Relaxed structures from a DFT study of H at the Σ7 (321)[-111] symmetric tilt grain boundary in bcc Mo

They can include metastable forms and reference structures, such as a clean host or a free molecule. Learned potentials proposed many of the starting structures, and made any amorphous part.

A bicrystal and its third vector (HMo150), relaxed in r2SCAN:
151
Lattice="7.2764 6.8064 -0.0122 -6.3669 6.8065 -0.0046 -0.0143 -0.0309 25.7636" pbc="T T T"
Mo -0.886 1.098 0.573
Mo -4.524 7.904 0.555
Mo -1.795 7.904 0.559
Mo 0.933 7.904 0.559
Mo 3.661 7.905 0.561
Mo -1.858 3.628 0.911
Mo 0.871 3.627 0.898
Mo 3.6 3.628 0.903
Mo -0.038 10.434 0.897
Mo 2.69 10.433 0.898
Mo 0.001 5.942 2.042
Mo 2.73 5.941 2.046
Mo 5.458 5.942 2.047
Mo -5.457 5.942 2.055
Mo -2.728 5.942 2.055
Mo -0.005 1.642 2.902
Mo -3.643 8.449 2.901
Mo -0.915 8.449 2.902
Mo 1.814 8.449 2.903
Mo 4.543 8.448 2.903
Mo -3.631 4.022 3.643
Mo -0.902 4.021 3.642
Mo 1.827 4.022 3.631
Mo -1.811 10.828 3.63
Mo 0.917 10.828 3.631
Mo -4.561 6.459 4.548
Mo -1.833 6.459 4.548
Mo 0.896 6.458 4.535
Mo 3.625 6.458 4.54
Mo 6.354 6.458 4.541
Mo -1.829 2.092 5.385
Mo 0.901 2.093 5.372
Mo -2.737 8.899 5.372
Mo -0.009 8.899 5.374
Mo 2.719 8.899 5.373
Mo -2.732 4.513 6.203
Mo -0.002 4.514 6.188
Mo 2.727 4.514 6.194
Mo -0.913 11.32 6.191
Mo 1.816 11.32 6.192
Mo -0.006 0.148 7.053
Mo -3.645 6.955 7.051
Mo -0.915 6.956 7.05
Mo 1.814 6.957 7.051
Mo 4.542 6.955 7.052
Mo -0.912 2.578 7.924
Mo 1.816 2.577 7.911
Mo -1.825 9.384 7.916
Mo 0.903 9.385 7.916
Mo 3.634 9.383 7.917
Mo -4.547 4.991 8.718
Mo -1.819 4.994 8.712
Mo 0.914 4.997 8.699
Mo 3.641 4.991 8.71
Mo 0.001 11.798 8.707
Mo -5.454 7.449 9.566
Mo -2.727 7.454 9.565
Mo 0.001 7.455 9.569
Mo 2.731 7.453 9.571
Mo 5.46 7.454 9.573
Mo -2.73 3.035 10.512
Mo 0.027 3.039 10.477
Mo 2.745 3.032 10.523
Mo -0.901 9.838 10.522
Mo 1.826 9.838 10.518
Mo -3.672 5.436 11.118
Mo 1.786 5.442 11.099
Mo 4.514 5.44 11.112
Mo -0.944 5.451 11.106
Mo 0.875 12.235 11.109
Mo -0.885 1.07 12.134
Mo -4.492 7.875 12.116
Mo -1.777 7.891 12.128
Mo 0.95 7.887 12.125
Mo 3.673 7.895 12.136
H -0.526 2.931 12.471
Mo -2.767 5.654 13.449
Mo -0.039 5.669 13.429
Mo 2.687 5.653 13.432
Mo 5.415 5.658 13.441
Mo 1.776 12.47 13.436
Mo 0.939 3.126 13.848
Mo -2.718 9.94 13.816
Mo 0.002 9.945 13.813
Mo 2.714 9.943 13.822
Mo -1.863 3.154 13.897
Mo -4.584 7.615 14.926
Mo -1.857 7.614 14.931
Mo 0.867 7.611 14.925
Mo 3.593 7.605 14.934
Mo 6.322 7.61 14.941
Mo -3.669 5.119 15.806
Mo -0.935 5.116 15.804
Mo 1.793 5.112 15.786
Mo 4.52 5.114 15.795
Mo 0.883 11.923 15.789
Mo -0.039 2.729 16.535
Mo 2.691 2.73 16.533
Mo -0.95 9.538 16.524
Mo 1.776 9.538 16.526
Mo 4.502 9.538 16.523
Mo -5.481 7.101 17.426
Mo -2.752 7.1 17.429
Mo -0.023 7.1 17.426
Mo 2.704 7.101 17.426
Mo 5.433 7.099 17.43
Mo -1.846 4.66 18.278
Mo 0.885 4.66 18.265
Mo 3.612 4.659 18.269
Mo -0.026 11.466 18.265
Mo 2.701 11.466 18.267
Mo -0.944 2.24 19.098
Mo 1.787 2.239 19.087
Mo -1.851 9.045 19.085
Mo 0.876 9.044 19.085
Mo 3.604 9.044 19.087
Mo 1.788 6.603 19.944
Mo 4.517 6.603 19.948
Mo 0.88 13.41 19.944
Mo -3.667 6.604 19.957
Mo -0.939 6.603 19.957
Mo -2.759 4.175 20.82
Mo -0.031 4.174 20.807
Mo 2.698 4.174 20.811
Mo -0.94 10.981 20.806
Mo 1.788 10.981 20.807
Mo 0.874 1.759 21.602
Mo -2.764 8.565 21.601
Mo -0.036 8.565 21.601
Mo 2.693 8.565 21.6
Mo 5.421 8.565 21.602
Mo -4.588 6.105 22.472
Mo -1.859 6.105 22.472
Mo 0.87 6.105 22.459
Mo 3.598 6.104 22.464
Mo 6.326 6.105 22.464
Mo -0.949 3.713 23.416
Mo 1.779 3.713 23.404
Mo -1.859 10.519 23.403
Mo 0.87 10.519 23.404
Mo 3.599 10.519 23.403
Mo -0.004 1.315 24.003
Mo -3.642 8.121 24.004
Mo -0.913 8.121 24.003
Mo 1.816 8.121 24.004
Mo 4.544 8.121 24.004
Mo -2.801 5.652 25.015
Mo -0.073 5.652 25.003
Mo 2.656 5.652 25.007
Mo 5.384 5.652 25.008
Mo 1.746 12.458 25.003

A bicrystal and its third vector (Mo60), relaxed in r2SCAN:
60
Lattice="5.4573 0 0 1.8191 6.8065 0 0 0 25.7442" pbc="T T T"
Mo 1.84 1.129 0.547
Mo 4.568 1.129 0.547
Mo 3.599 3.651 0.924
Mo 6.328 3.651 0.924
Mo 2.727 5.974 2.044
Mo 5.456 5.974 2.044
Mo 2.72 1.67 2.899
Mo 5.448 1.67 2.899
Mo 1.823 4.052 3.637
Mo 4.552 4.052 3.637
Mo 3.621 6.491 4.537
Mo 6.35 6.491 4.537
Mo 0.898 2.123 5.375
Mo 3.627 2.123 5.375
Mo 2.723 4.545 6.192
Mo 5.452 4.545 6.192
Mo 2.721 0.18 7.052
Mo 5.45 0.18 7.052
Mo 1.811 2.609 7.916
Mo 4.539 2.609 7.916
Mo 3.637 5.022 8.705
Mo 6.366 5.022 8.705
Mo 0.912 0.681 9.566
Mo 3.64 0.681 9.566
Mo 2.737 3.063 10.523
Mo 5.465 3.063 10.523
Mo 1.785 5.47 11.1
Mo 4.514 5.47 11.1
Mo 1.86 1.106 12.12
Mo 4.589 1.106 12.12
Mo 2.708 5.677 13.419
Mo 5.437 5.677 13.419
Mo 0.948 3.156 13.796
Mo 3.677 3.156 13.796
Mo 1.821 0.832 14.916
Mo 4.55 0.832 14.916
Mo 1.828 5.137 15.771
Mo 4.557 5.137 15.771
Mo 2.724 2.754 16.509
Mo 5.453 2.754 16.509
Mo 0.927 0.316 17.409
Mo 3.655 0.316 17.409
Mo 3.65 4.683 18.247
Mo 6.378 4.683 18.247
Mo 1.825 2.261 19.065
Mo 4.554 2.261 19.065
Mo 1.827 6.626 19.925
Mo 4.555 6.626 19.925
Mo 2.737 4.198 20.788
Mo 5.466 4.198 20.788
Mo 0.911 1.784 21.577
Mo 3.639 1.784 21.577
Mo 3.636 6.126 22.438
Mo 6.365 6.126 22.438
Mo 1.811 3.743 23.395
Mo 4.54 3.743 23.395
Mo 2.763 1.337 23.972
Mo 5.491 1.337 23.972
Mo 2.688 5.701 24.992
Mo 5.416 5.701 24.992
